Relaxed structures from a DFT study of the coincidence interface of Al-terminated θ-CuAl2(001) with N-terminated WC-type TaN(0001)

They can include metastable forms and reference structures, such as a clean host or a free molecule. Learned potentials proposed many of the starting structures, and made any amorphous part.

A slab (Al58Cu29N60Ta45), relaxed in r2SCAN with the first 30 atoms held:
192
Lattice="6.0007 6.0007 0 -12.0015 6.0007 0 0 0 31.381" pbc="T T F"
Ta 0.4 1.6 23.939
Ta -2.4 2.4 23.939
Ta -5.201 3.2 23.939
Ta 2.4 3.6 23.939
Ta -8.001 4 23.939
Ta -0.4 4.401 23.939
Ta -3.2 5.201 23.939
Ta 4.401 5.601 23.939
Ta -6.001 6.001 23.939
Ta 1.6 6.401 23.939
Ta -8.801 6.801 23.939
Ta -1.2 7.201 23.939
Ta -4 8.001 23.939
Ta -6.801 8.801 23.939
Ta -4.801 10.801 23.939
N -1.2 1.2 25.381
N -4 2 25.381
N 0.8 3.2 25.381
N -2 4 25.381
N -4.801 4.801 25.381
N 2.8 5.201 25.381
N -7.601 5.601 25.381
N 0 6.001 25.381
N -10.401 6.401 25.381
N -2.8 6.801 25.381
N -5.601 7.601 25.381
N -8.401 8.401 25.381
N -0.8 8.801 25.381
N -3.6 9.601 25.381
N -6.401 10.401 25.381
Cu -2.394 3.494 5.127
Cu -11.393 6.368 5.144
Cu -8.441 9.433 5.128
Cu -5.328 6.487 5.167
Cu 0.578 6.498 5.188
Cu -2.372 9.407 5.218
Al -0.409 2.399 6.172
Al 1.536 4.441 6.224
Al -4.378 4.48 6.249
Al -7.331 5.417 6.242
Al -9.365 7.363 6.219
Al 2.586 7.484 6.237
Al -6.425 8.435 6.246
Al 4.564 5.443 6.254
Al -1.387 5.478 6.283
Al -4.39 10.385 6.315
Al -3.357 7.446 6.374
Al -0.358 8.488 6.367
Cu -2.377 3.451 7.509
Cu -11.42 6.416 7.528
Cu -8.444 9.42 7.491
Cu 0.616 6.445 7.604
Cu -5.39 6.472 7.585
Cu -2.39 9.467 7.637
Al 1.481 2.491 8.603
Al -6.355 10.335 8.643
Al -1.467 1.385 8.654
Al -4.459 2.491 8.679
Al -6.349 4.412 8.717
Al -0.359 4.444 8.749
Al -9.368 5.507 8.708
Al 2.624 5.458 8.667
Al -3.293 5.561 8.66
Al -7.477 7.376 8.664
Al -1.396 7.428 8.782
Al -4.395 8.501 8.826
Cu -2.402 3.451 9.855
Cu -8.436 9.401 9.908
Cu -11.495 6.434 9.954
Cu -5.392 6.455 9.999
Cu 0.685 6.44 10.057
Cu -2.336 9.494 10.103
Al -4.495 4.31 10.845
Al 4.387 5.482 10.818
Al 1.544 4.309 11.046
Al -9.569 7.511 10.952
Al -6.404 8.557 11.005
Al -4.415 10.459 11.046
Al -0.43 2.506 11.098
Al -7.565 5.656 11.073
Al -3.171 7.395 11.149
Al -1.269 5.448 11.233
Al 2.626 7.482 11.203
Al -0.383 8.314 11.199
Cu -2.543 3.55 12.211
Al -5.321 6.459 12.413
Al 0.247 0.262 12.61
Al -8.452 9.432 12.705
Al -2.289 9.606 12.762
Al 0.918 6.211 12.932
Cu 3.657 5.848 13.174
Cu 1.239 2.556 13.261
Al -5.36 3.644 13.272
Al -9.121 6.614 13.346
Al -3.032 5.52 13.404
Cu -1.221 1.995 13.48
Cu -1.24 7.349 13.506
Cu -6.407 8.389 13.536
Cu -4.575 10.379 13.544
Cu -0.569 4.412 13.597
Cu -3.828 7.92 13.64
Cu -3.647 1.951 13.738
Cu -7.018 5.49 13.701
Al -6.9 10.611 14.761
Al 1.215 4.784 15.507
Al 0.44 7.606 15.509
Al -0.782 2.796 15.633
Al -3.575 3.617 15.564
Al -9.305 5.22 15.608
Al -1.555 5.609 15.581
Al -4.363 6.393 15.555
Al 3.336 6.721 15.576
Al -7.242 7.26 15.586
Al -9.975 7.936 15.634
Al -2.374 8.321 15.556
Al -5.099 9.09 15.604
Al -6.419 4.439 15.708
N 0.822 3.197 16.6
N -2 4.007 16.646
N -4.78 4.805 16.646
N 2.723 5.252 16.628
N 0.015 6.015 16.624
N -0.787 8.794 16.615
N -3.539 9.565 16.642
N -6.352 10.324 16.615
N -1.24 1.264 16.698
N -4.02 2.03 16.694
N -7.618 5.591 16.699
N -10.345 6.394 16.717
N -2.772 6.775 16.681
N -5.576 7.537 16.652
N -8.409 8.318 16.683
Ta 4.414 5.581 18.014
Ta 0.4 1.572 18.073
Ta -2.403 2.4 18.12
Ta -5.193 3.198 18.129
Ta 2.426 3.601 18.052
Ta -0.385 4.398 18.111
Ta -3.188 5.197 18.131
Ta -5.996 5.997 18.136
Ta 1.603 6.406 18.101
Ta -8.795 6.785 18.138
Ta -1.186 7.199 18.122
Ta -3.988 7.987 18.13
Ta -6.811 8.796 18.065
Ta -2 9.992 18.135
Ta -4.813 10.801 18.068
N -1.2 1.19 19.518
N 0.808 3.195 19.523
N 2.809 5.198 19.509
N 0.005 5.998 19.546
N -10.411 6.397 19.54
N -5.598 7.598 19.549
N -8.404 8.406 19.534
N -3.601 9.596 19.55
N -6.405 10.397 19.504
N -4 2 19.555
N -1.992 4.002 19.551
N -4.794 4.798 19.56
N -7.595 5.59 19.566
N -2.791 6.797 19.555
N -0.795 8.797 19.557
Ta 0.405 1.593 20.988
Ta -2.39 2.391 21.004
Ta -5.191 3.192 21.014
Ta 2.407 3.595 20.982
Ta -0.388 4.391 21.001
Ta -3.19 5.193 21.013
Ta 4.406 5.592 20.974
Ta -5.994 5.995 21.014
Ta 1.611 6.391 20.999
Ta -8.799 6.796 21.006
Ta -1.19 7.192 21.011
Ta -3.996 7.996 21.009
Ta -6.798 8.797 20.989
Ta -1.996 9.993 21.013
Ta -4.8 10.795 20.99
N -1.198 1.194 22.402
N 0.804 3.197 22.404
N -1.995 3.998 22.412
N -4.799 4.8 22.415
N 2.806 5.197 22.401
N -7.602 5.6 22.415
N 0.005 5.997 22.41
N -10.405 6.398 22.407
N -2.798 6.8 22.414
N -5.603 7.603 22.411
N 2.004 7.997 22.411
N -8.401 8.403 22.406
N -0.799 8.799 22.415
N -3.604 9.602 22.411
N -6.403 10.401 22.401

A slab (Al54Cu27N60Ta45), relaxed in r2SCAN with the first 30 atoms held:
186
Lattice="6.0007 6.0007 0 -12.0015 6.0007 0 0 0 31.381" pbc="T T F"
Ta 0.4 1.6 23.939
Ta -2.4 2.4 23.939
Ta -5.201 3.2 23.939
Ta 2.4 3.6 23.939
Ta -8.001 4 23.939
Ta -0.4 4.401 23.939
Ta -3.2 5.201 23.939
Ta 4.401 5.601 23.939
Ta -6.001 6.001 23.939
Ta 1.6 6.401 23.939
Ta -8.801 6.801 23.939
Ta -1.2 7.201 23.939
Ta -4 8.001 23.939
Ta -6.801 8.801 23.939
Ta -4.801 10.801 23.939
N -1.2 1.2 25.381
N -4 2 25.381
N 0.8 3.2 25.381
N -2 4 25.381
N -4.801 4.801 25.381
N 2.8 5.201 25.381
N -7.601 5.601 25.381
N 0 6.001 25.381
N -10.401 6.401 25.381
N -2.8 6.801 25.381
N -5.601 7.601 25.381
N -8.401 8.401 25.381
N -0.8 8.801 25.381
N -3.6 9.601 25.381
N -6.401 10.401 25.381
Cu -11.059 6.904 5.783
Cu 0.963 6.928 5.837
Cu -7.988 9.88 5.832
Cu -2.055 9.899 5.849
Cu -2.097 3.934 5.876
Cu -5.06 6.89 5.962
Al -0.042 2.972 6.903
Al 1.994 4.891 6.878
Al -1.045 5.916 6.925
Al 4.927 5.9 6.895
Al -9.054 7.929 6.88
Al -4.109 10.865 6.892
Al -3.027 1.906 6.961
Al -7.056 5.923 7.017
Al -3.072 7.864 7.023
Al -0.038 8.915 6.968
Al -4.093 4.909 7.073
Al -6.04 8.872 7.059
Cu 0.925 0.933 8.132
Cu 0.955 6.881 8.202
Cu -2.085 9.9 8.197
Cu -2.071 3.926 8.26
Cu -8.049 9.898 8.255
Cu -5.084 6.875 8.414
Al 1.857 3.008 9.247
Al -9.005 6.03 9.225
Al -1.106 1.915 9.313
Al -0.027 4.841 9.336
Al 2.999 5.965 9.299
Al -1.125 7.806 9.296
Al -5.994 10.862 9.257
Al -4.095 2.893 9.364
Al -6.028 4.778 9.393
Al -4.136 8.931 9.377
Al -3.032 5.921 9.461
Al -7.045 7.944 9.518
Cu 0.904 0.94 10.536
Cu 0.989 6.828 10.606
Cu -2.097 9.879 10.634
Cu -2.09 3.86 10.705
Cu 3.97 3.988 10.711
Cu -5.101 6.833 10.964
Al 4.791 6.13 11.412
Al -4.262 10.768 11.41
Al -7.438 6.028 11.473
Al -9.162 8.02 11.517
Al -4.202 4.595 11.599
Al -2.875 7.73 11.554
Al 1.781 4.795 11.685
Al -1.015 5.82 11.686
Al -0.19 8.673 11.681
Al -3.219 1.957 11.915
Al -0.26 2.786 11.928
Al -6.158 8.761 12.159
Al -10.965 6.784 13.2
Cu 1.018 6.824 13.218
Al -2.202 9.934 13.273
Cu -2.354 3.824 13.39
Al 4.099 4.411 13.437
Al -5.626 6.004 13.356
Cu -1.524 1.087 13.605
Cu 1.916 3.147 13.569
Cu -5.021 3.447 13.625
Cu -0.059 4.639 13.629
Cu -1.47 7.309 13.596
Cu -4.093 7.986 13.672
Cu -4.944 10.391 13.67
Al -8.093 7.257 13.784
Al -0.765 2.798 15.432
Al -1.543 5.584 15.49
Al 0.379 7.625 15.482
Al -3.614 3.612 15.58
Al -6.426 4.44 15.569
Al 1.282 4.755 15.591
Al -9.133 5.247 15.564
Al 3.215 6.732 15.6
Al -2.41 8.382 15.597
Al -6.025 11.872 15.56
Al -4.479 6.501 15.666
Al -9.806 8.022 15.697
Al -5.285 9.176 15.691
N -1.168 1.192 16.643
N -3.986 1.994 16.584
N 0.793 3.167 16.628
N -1.981 3.988 16.616
N -4.783 4.818 16.63
N 0.002 6.011 16.625
N -10.391 6.39 16.604
N -2.792 6.765 16.637
N -0.785 8.793 16.623
N -3.573 9.59 16.649
N 2.737 5.258 16.687
N -7.591 5.511 16.709
N -5.556 7.617 16.736
N -6.347 10.403 16.719
N -8.428 8.396 16.832
Ta 0.402 1.592 18.106
Ta -2.387 2.392 18.093
Ta -5.194 3.202 18.1
Ta 2.412 3.604 18.097
Ta -0.399 4.394 18.095
Ta -3.194 5.196 18.111
Ta 4.401 5.576 18.076
Ta -6.015 6.013 18.093
Ta 1.591 6.411 18.101
Ta -8.775 6.787 18.104
Ta -1.194 7.19 18.104
Ta -3.989 8 18.139
Ta -6.824 8.794 18.068
Ta -1.988 9.98 18.127
Ta -4.785 10.8 18.12
N -1.201 1.195 19.535
N -3.993 2.004 19.536
N 0.797 3.198 19.543
N -1.996 3.995 19.535
N -4.796 4.799 19.542
N 2.8 5.207 19.538
N -0.002 5.996 19.539
N -8.403 8.4 19.549
N -0.787 8.791 19.547
N -6.403 10.4 19.542
N -7.591 5.591 19.553
N -10.401 6.404 19.555
N -2.793 6.789 19.551
N -5.601 7.6 19.552
N -3.597 9.6 19.565
Ta 0.405 1.594 20.999
Ta -2.392 2.392 20.998
Ta -5.19 3.193 21.001
Ta 2.404 3.596 20.999
Ta -0.393 4.392 20.999
Ta -3.192 5.191 21.003
Ta 4.406 5.595 20.994
Ta -5.993 5.994 21.001
Ta 1.607 6.395 20.998
Ta -8.796 6.794 21.003
Ta -1.191 7.192 21.004
Ta -3.994 7.993 21.01
Ta -6.796 8.796 20.996
Ta -1.991 9.993 21.01
Ta -4.796 10.797 21.004
N -1.2 1.199 22.409
N -3.998 1.999 22.409
N 0.8 3.2 22.411
N -1.998 3.998 22.409
N -4.798 4.798 22.411
N 2.8 5.201 22.409
N -7.599 5.599 22.413
N 0.002 5.999 22.41
N -10.401 6.401 22.414
N -2.798 6.798 22.413
N -5.601 7.6 22.413
N -8.401 8.401 22.411
N -0.796 8.798 22.412
N -3.599 9.6 22.416
N -6.402 10.401 22.411

A slab (Al56Cu28N60Ta45), relaxed in r2SCAN with the first 30 atoms held:
189
Lattice="6.0007 6.0007 0 -12.0015 6.0007 0 0 0 31.381" pbc="T T F"
Ta 0.4 1.6 23.939
Ta -2.4 2.4 23.939
Ta -5.201 3.2 23.939
Ta 2.4 3.6 23.939
Ta -8.001 4 23.939
Ta -0.4 4.401 23.939
Ta -3.2 5.201 23.939
Ta 4.401 5.601 23.939
Ta -6.001 6.001 23.939
Ta 1.6 6.401 23.939
Ta -8.801 6.801 23.939
Ta -1.2 7.201 23.939
Ta -4 8.001 23.939
Ta -6.801 8.801 23.939
Ta -4.801 10.801 23.939
N -1.2 1.2 25.381
N -4 2 25.381
N 0.8 3.2 25.381
N -2 4 25.381
N -4.801 4.801 25.381
N 2.8 5.201 25.381
N -7.601 5.601 25.381
N 0 6.001 25.381
N -10.401 6.401 25.381
N -2.8 6.801 25.381
N -5.601 7.601 25.381
N -8.401 8.401 25.381
N -0.8 8.801 25.381
N -3.6 9.601 25.381
N -6.401 10.401 25.381
Cu -10.856 7.113 5.447
Cu -1.901 4.117 5.506
Cu -7.856 4.151 5.51
Cu -4.861 7.125 5.498
Cu 1.103 7.145 5.519
Cu -7.887 10.097 5.474
Al 5.136 6.077 6.534
Al -2.844 2.085 6.62
Al 0.093 3.11 6.569
Al -5.864 3.165 6.642
Al -9.879 5.087 6.588
Al -3.886 5.119 6.61
Al 2.122 5.102 6.56
Al -0.923 6.122 6.606
Al -6.895 6.165 6.632
Al -8.87 8.124 6.583
Al -2.873 8.152 6.62
Al -5.886 9.128 6.611
Cu -10.886 7.109 7.814
Cu -7.884 4.138 7.916
Cu -1.897 4.106 7.919
Cu 4.108 4.119 7.89
Cu -4.879 7.137 7.887
Cu 1.123 7.094 7.878
Al -0.937 2.062 9.012
Al -3.952 3.142 9.02
Al 2.014 3.19 8.953
Al -5.869 5.115 9.018
Al 0.139 5.061 9.024
Al -8.847 6.166 9.045
Al -2.819 6.185 8.994
Al 3.176 6.159 9.038
Al -6.92 8.062 9.03
Al -0.954 8.071 8.984
Al -5.798 11.031 8.953
Al -3.909 9.183 9.062
Cu 1.09 1.11 10.207
Cu -4.834 7.146 10.346
Cu 1.097 7.105 10.292
Cu -7.876 10.079 10.288
Cu -1.937 4.049 10.384
Cu -7.9 4.204 10.397
Al -4.057 4.991 11.117
Al -5.899 3.17 11.195
Al 5.191 6.022 11.241
Al -8.992 8.147 11.243
Al 2.041 5.036 11.333
Al -0.959 6.086 11.296
Al -2.779 1.909 11.356
Al 0.133 3.154 11.366
Al -6.898 6.345 11.395
Al -2.761 8.059 11.354
Al -5.731 9.214 11.35
Al -9.834 5.202 11.524
Al 0.823 7.314 12.859
Al 0.929 1.114 13.035
Al -7.817 10.017 12.998
Al -7.623 4.072 13.133
Al -2.383 4.41 13.074
Al -4.409 6.436 13.295
Cu 1.855 3.291 13.393
Cu -5.02 3.828 13.487
Cu -0.045 4.92 13.505
Al -8.439 6.929 13.477
Cu -1.715 7.05 13.518
Cu -3.762 8.825 13.525
Cu -5.398 10.662 13.498
Cu 4.697 6.446 13.584
Cu -6.239 8.092 13.563
Cu 2.388 5.685 13.696
Cu -2.996 2.185 13.757
Al -0.858 2.803 15.332
Al -9.203 5.171 15.443
Al 0.391 7.596 15.531
Al -3.641 3.636 15.636
Al -6.283 4.425 15.592
Al 1.265 4.755 15.635
Al -1.615 5.649 15.592
Al -9.908 8.031 15.606
Al -2.439 8.287 15.598
Al -5.265 9.185 15.629
Al -6.038 11.89 15.63
Al 3.228 6.734 15.704
Al -7.168 7.3 15.712
N -1.176 1.203 16.646
N 0.778 3.164 16.586
N -1.985 3.998 16.584
N -7.562 5.577 16.551
N 0.019 5.999 16.618
N -10.394 6.387 16.575
N -0.791 8.793 16.577
N -3.572 9.594 16.596
N -4.788 4.738 16.723
N -2.731 6.789 16.722
N -5.633 7.662 16.746
N 1.987 7.985 16.654
N -8.411 8.343 16.724
N -6.339 10.392 16.732
N 2.748 5.236 16.758
Ta 0.397 1.597 18.095
Ta -2.39 2.4 18.106
Ta -5.196 3.186 18.125
Ta 2.418 3.592 18.088
Ta -7.989 3.998 18.085
Ta -0.401 4.388 18.093
Ta -3.206 5.212 18.087
Ta 4.403 5.573 18.099
Ta -5.97 6.002 18.08
Ta 1.596 6.398 18.136
Ta -8.799 6.778 18.107
Ta -1.186 7.196 18.12
Ta -3.996 7.981 18.082
Ta -6.814 8.817 18.115
Ta -4.777 10.796 18.113
N -1.198 1.195 19.537
N 0.801 3.195 19.533
N -1.998 3.999 19.536
N -4.795 4.799 19.539
N 2.802 5.194 19.546
N -7.587 5.594 19.532
N -10.404 6.403 19.544
N -2.797 6.798 19.539
N -5.596 7.599 19.54
N -8.407 8.392 19.545
N -0.802 8.805 19.548
N -3.589 9.591 19.535
N -6.393 10.404 19.549
N -3.991 1.999 19.555
N -0.002 5.988 19.551
Ta 0.406 1.593 20.997
Ta -2.392 2.393 21.002
Ta -5.194 3.194 21.007
Ta 2.405 3.591 20.999
Ta -0.394 4.391 20.998
Ta -3.193 5.194 20.998
Ta 4.408 5.593 21.002
Ta -5.993 5.995 20.995
Ta 1.606 6.393 21.01
Ta -8.794 6.791 21
Ta -1.193 7.194 21.005
Ta -3.993 7.994 20.996
Ta -6.794 8.793 21.003
Ta -1.992 9.995 20.995
Ta -4.791 10.794 21.002
N -1.199 1.198 22.409
N -3.998 1.999 22.412
N 0.801 3.198 22.408
N -1.999 3.999 22.409
N -4.799 4.801 22.409
N 2.802 5.197 22.41
N -7.598 5.599 22.407
N -0.001 5.997 22.411
N -10.4 6.399 22.409
N -2.8 6.799 22.409
N -5.598 7.599 22.408
N -8.401 8.398 22.409
N -0.8 8.801 22.411
N -3.597 9.599 22.408
N -6.399 10.4 22.41

A slab (Al56Cu28N60Ta45), relaxed in r2SCAN with the first 30 atoms held:
189
Lattice="6.0007 6.0007 0 -12.0015 6.0007 0 0 0 31.381" pbc="T T F"
Ta 0.4 1.6 23.939
Ta -2.4 2.4 23.939
Ta -5.201 3.2 23.939
Ta 2.4 3.6 23.939
Ta -8.001 4 23.939
Ta -0.4 4.401 23.939
Ta -3.2 5.201 23.939
Ta 4.401 5.601 23.939
Ta -6.001 6.001 23.939
Ta 1.6 6.401 23.939
Ta -8.801 6.801 23.939
Ta -1.2 7.201 23.939
Ta -4 8.001 23.939
Ta -6.801 8.801 23.939
Ta -4.801 10.801 23.939
N -1.2 1.2 25.381
N -4 2 25.381
N 0.8 3.2 25.381
N -2 4 25.381
N -4.801 4.801 25.381
N 2.8 5.201 25.381
N -7.601 5.601 25.381
N 0 6.001 25.381
N -10.401 6.401 25.381
N -2.8 6.801 25.381
N -5.601 7.601 25.381
N -8.401 8.401 25.381
N -0.8 8.801 25.381
N -3.6 9.601 25.381
N -6.401 10.401 25.381
Cu -8.054 5.781 5.504
Cu 3.949 5.788 5.549
Cu -5.005 8.696 5.493
Cu -5.079 2.749 5.59
Cu 0.908 2.855 5.766
Cu -1.871 5.747 5.764
Al -6.005 10.736 6.518
Al -6.022 4.813 6.621
Al -7.043 7.78 6.567
Al -3.049 9.782 6.559
Al -3.045 3.823 6.704
Al -3.925 6.704 6.746
Al -10.103 6.809 6.714
Al 1.95 6.781 6.671
Al -1.066 1.835 6.764
Al 2.952 3.724 6.788
Al -1.08 7.801 6.862
Al 0.025 4.803 7.037
Cu -8.075 5.793 7.87
Cu 3.964 5.763 7.882
Cu -5.003 8.72 7.857
Cu -5.025 2.793 7.955
Cu 0.933 2.761 8.231
Cu -1.989 5.775 8.234
Al -7.082 9.677 8.942
Al -2.902 1.935 9
Al -7.092 3.751 9.026
Al -6.026 6.685 8.974
Al -4.073 10.742 9.016
Al 0.037 0.624 9.064
Al -4.098 4.846 9.096
Al -9.003 7.825 9.142
Al 1.93 4.834 9.23
Al -2.95 7.833 9.187
Al 0.07 6.784 9.255
Al -0.96 3.862 9.462
Cu -5.058 8.703 10.226
Cu -8.142 5.742 10.269
Cu 3.995 5.751 10.278
Cu -5.011 2.9 10.377
Cu -1.954 5.871 10.829
Cu 1.005 2.888 10.866
Al -6.058 10.715 11.225
Al -1.147 1.769 11.259
Al -4.306 6.569 11.278
Al -7.059 7.622 11.331
Al -2.951 3.727 11.439
Al 3.256 3.694 11.404
Al -10.099 6.668 11.378
Al 2.24 7.061 11.418
Al -1.082 8.081 11.4
Al -6.311 4.723 11.458
Al -3.176 9.845 11.54
Al 0.39 5.214 11.678
Cu -5.272 8.788 12.716
Cu -8.348 5.904 13.144
Al -4.906 2.981 13.213
Al 4.129 5.619 13.248
Al 0.365 1.878 13.378
Cu -2.337 2.206 13.427
Cu -3.111 5.239 13.377
Al -3.248 7.719 13.421
Al -4.782 11.133 13.44
Cu 2.035 3.82 13.525
Al -5.805 6.3 13.459
Cu -0.915 6.755 13.503
Cu -7.647 8.54 13.528
Cu -1.414 9.498 13.508
Cu -0.722 4.22 13.637
Cu 1.626 6.433 13.65
Al -5.188 9.169 15.404
Al 1.977 2.064 15.509
Al 3.983 4.009 15.518
Al -6.287 4.4 15.541
Al -9.162 5.194 15.525
Al -0.032 0.023 15.55
Al -0.911 2.837 15.626
Al 1.157 4.819 15.563
Al -1.641 5.496 15.59
Al -4.351 6.335 15.606
Al 3.132 6.849 15.585
Al -7.197 7.203 15.564
Al 0.487 7.565 15.593
Al -2.331 8.397 15.64
N -1.203 1.183 16.627
N 2.813 5.177 16.641
N -7.588 5.594 16.604
N -10.381 6.412 16.592
N -2.766 6.782 16.65
N -5.58 7.626 16.603
N -8.416 8.392 16.64
N -0.749 8.777 16.635
N -3.586 9.598 16.581
N -6.388 10.384 16.588
N 0.791 3.187 16.651
N -1.948 4.001 16.747
N -4.842 4.853 16.706
N -0.007 5.976 16.671
N 1.995 7.926 16.728
Ta 0.403 1.591 18.106
Ta -2.415 2.401 18.094
Ta -5.172 3.197 18.078
Ta 2.405 3.588 18.111
Ta -7.987 3.999 18.097
Ta -0.39 4.388 18.14
Ta -3.198 5.175 18.09
Ta 4.406 5.59 18.103
Ta -5.999 6.009 18.103
Ta 1.606 6.377 18.132
Ta -8.801 6.799 18.098
Ta -1.187 7.187 18.124
Ta -3.994 8.005 18.097
Ta -6.793 8.804 18.088
Ta -4.793 10.796 18.075
N -1.199 1.193 19.539
N 0.807 3.186 19.547
N -2.002 3.994 19.547
N -4.801 4.801 19.53
N 2.811 5.188 19.546
N -7.601 5.599 19.53
N -10.397 6.394 19.526
N -2.8 6.798 19.535
N -5.595 7.609 19.53
N 2.001 7.996 19.542
N -8.395 8.395 19.532
N -0.792 8.803 19.533
N -3.595 9.604 19.522
N -6.392 10.397 19.523
N -0.003 6 19.562
Ta 0.407 1.589 21.001
Ta -2.395 2.391 21.001
Ta -5.195 3.196 20.996
Ta 2.409 3.59 21.005
Ta -0.394 4.391 21.012
Ta -3.196 5.195 20.998
Ta 4.41 5.592 21
Ta -5.994 5.997 20.997
Ta 1.607 6.392 21.01
Ta -8.793 6.793 20.998
Ta -1.195 7.197 21.004
Ta -3.993 7.997 20.996
Ta -6.792 8.794 20.996
Ta -1.992 9.996 20.996
Ta -4.792 10.794 20.993
N -1.199 1.196 22.406
N -4 2 22.408
N 0.802 3.195 22.409
N -2.002 3.998 22.409
N -4.801 4.8 22.404
N 2.804 5.197 22.409
N -7.6 5.6 22.404
N 0 6 22.412
N -10.399 6.397 22.403
N -2.802 6.801 22.406
N -5.599 7.601 22.404
N -8.397 8.398 22.404
N -0.799 8.803 22.405
N -3.599 9.601 22.403
N -6.397 10.398 22.403

A slab (Al58Cu29N60Ta45), relaxed in r2SCAN with the first 30 atoms held:
192
Lattice="6.0007 6.0007 0 -12.0015 6.0007 0 0 0 31.381" pbc="T T F"
Ta 0.4 1.6 23.939
Ta -2.4 2.4 23.939
Ta -5.201 3.2 23.939
Ta 2.4 3.6 23.939
Ta -8.001 4 23.939
Ta -0.4 4.401 23.939
Ta -3.2 5.201 23.939
Ta 4.401 5.601 23.939
Ta -6.001 6.001 23.939
Ta 1.6 6.401 23.939
Ta -8.801 6.801 23.939
Ta -1.2 7.201 23.939
Ta -4 8.001 23.939
Ta -6.801 8.801 23.939
Ta -4.801 10.801 23.939
N -1.2 1.2 25.381
N -4 2 25.381
N 0.8 3.2 25.381
N -2 4 25.381
N -4.801 4.801 25.381
N 2.8 5.201 25.381
N -7.601 5.601 25.381
N 0 6.001 25.381
N -10.401 6.401 25.381
N -2.8 6.801 25.381
N -5.601 7.601 25.381
N -8.401 8.401 25.381
N -0.8 8.801 25.381
N -3.6 9.601 25.381
N -6.401 10.401 25.381
Cu 0.88 2.075 5.044
Cu -8.098 5.045 5.038
Cu -5.173 8.066 5.026
Cu 3.834 5.037 5.063
Cu -2.114 5.054 5.08
Cu 0.852 8.048 5.138
Al -1.12 1.029 6.137
Al -10.122 6.059 6.112
Al -4.131 6.081 6.115
Al -7.155 7.063 6.138
Al -3.175 9.076 6.116
Al -3.109 3.009 6.217
Al 2.875 3.034 6.201
Al -6.102 4.066 6.224
Al -0.107 4.063 6.204
Al 1.849 6.043 6.237
Al -6.137 10.086 6.16
Al -1.164 7.093 6.259
Cu 0.845 2.04 7.444
Cu -8.142 5.039 7.423
Cu -2.132 5.046 7.442
Cu -5.152 8.056 7.426
Cu 3.849 5.062 7.464
Cu 0.867 8.035 7.537
Al -1.186 2.989 8.624
Al -4.203 4.097 8.603
Al 1.797 4.087 8.642
Al -6.107 6.011 8.586
Al 5.899 5.987 8.601
Al -9.104 7.114 8.568
Al -3.086 7.115 8.589
Al -7.201 9.022 8.592
Al -4.206 10.113 8.563
Al -0.067 5.987 8.695
Al 2.899 7.082 8.696
Al -1.175 9 8.658
Cu -8.171 5.072 9.794
Cu -2.125 5.07 9.812
Cu -5.14 8.075 9.802
Cu 0.835 2.021 9.879
Cu 3.865 5.05 9.895
Cu 0.862 8.016 9.977
Al 2.903 2.959 10.92
Al -3.068 3.085 10.92
Al -10.242 6.036 10.919
Al -4.209 5.997 10.91
Al -1.2 1.093 10.966
Al -6.2 4.093 11.027
Al -7.157 7.098 10.992
Al -3.148 9.066 10.991
Al -0.149 3.9 11.125
Al 1.934 5.877 11.131
Al -1.231 7.08 11.06
Al -6.281 10.019 11.059
Cu -8.265 5.082 12.22
Cu -5.113 8.107 12.232
Cu -2.103 5.013 12.253
Al 0.988 8.055 12.484
Cu -4.367 4.355 12.926
Cu -2.24 2.228 13.172
Al -4.981 10.877 13.218
Al 0.323 1.716 13.268
Al 4.288 5.623 13.279
Al -8.892 7.159 13.288
Al 2.263 3.735 13.376
Al -6.166 6.058 13.358
Al -3.348 6.785 13.366
Cu -6.766 3.489 13.495
Cu -7.018 9.055 13.495
Cu -0.254 4.234 13.626
Cu 1.799 6.171 13.64
Cu -0.872 6.841 13.602
Cu -3.252 9.243 13.575
Al -0.039 0.043 15.53
Al -9.202 5.179 15.487
Al -7.213 7.237 15.526
Al 0.496 7.551 15.549
Al -2.26 8.285 15.511
Al -5.191 9.212 15.486
Al 1.974 2.004 15.57
Al -0.862 2.848 15.56
Al 4.003 4.001 15.558
Al -6.336 4.411 15.632
Al 1.193 4.791 15.61
Al -1.55 5.504 15.558
Al 3.157 6.848 15.566
Al -4.409 6.333 15.65
N -1.205 1.205 16.623
N -7.621 5.592 16.598
N -10.403 6.387 16.621
N -2.77 6.781 16.646
N -5.588 7.622 16.592
N -8.397 8.39 16.642
N -0.77 8.771 16.641
N -3.592 9.594 16.635
N -6.387 10.407 16.625
N 0.817 3.177 16.67
N -1.934 4.008 16.693
N -4.851 4.847 16.705
N 2.825 5.171 16.662
N 0.023 5.978 16.691
N 1.993 7.93 16.688
Ta 0.399 1.594 18.113
Ta -2.413 2.412 18.07
Ta -5.175 3.193 18.072
Ta 2.414 3.585 18.126
Ta -0.386 4.387 18.131
Ta -3.194 5.176 18.074
Ta 4.406 5.599 18.111
Ta -6.009 6.007 18.108
Ta 1.613 6.384 18.128
Ta -8.801 6.79 18.1
Ta -1.186 7.187 18.119
Ta -3.989 8.002 18.096
Ta -6.791 8.801 18.099
Ta -2 9.991 18.096
Ta -4.796 10.798 18.097
N -1.202 1.2 19.541
N -3.997 1.999 19.534
N -2.001 3.997 19.535
N -4.801 4.8 19.524
N -7.605 5.594 19.536
N -10.398 6.394 19.538
N -2.8 6.794 19.534
N -5.594 7.604 19.535
N -8.393 8.392 19.539
N -0.793 8.8 19.534
N -3.597 9.598 19.532
N -6.395 10.398 19.537
N 0.807 3.188 19.553
N 2.812 5.192 19.553
N 0.001 6 19.559
Ta 0.406 1.591 21.004
Ta -2.395 2.394 20.994
Ta -5.195 3.195 20.992
Ta 2.409 3.591 21.009
Ta -0.394 4.393 21.008
Ta -3.195 5.194 20.992
Ta 4.409 5.594 21.003
Ta -5.994 5.994 20.998
Ta 1.608 6.394 21.008
Ta -8.794 6.791 21.001
Ta -1.194 7.195 21.002
Ta -3.992 7.993 20.997
Ta -6.792 8.793 21
Ta -1.992 9.993 20.998
Ta -4.792 10.793 21
N -1.2 1.199 22.408
N -3.999 2.001 22.407
N 0.802 3.197 22.411
N -2.002 3.999 22.407
N -4.8 4.799 22.404
N 2.803 5.199 22.411
N -7.599 5.598 22.406
N 0 6 22.412
N -10.399 6.398 22.407
N -2.801 6.799 22.406
N -5.599 7.599 22.406
N -8.398 8.397 22.408
N -0.798 8.801 22.406
N -3.598 9.599 22.406
N -6.398 10.398 22.407
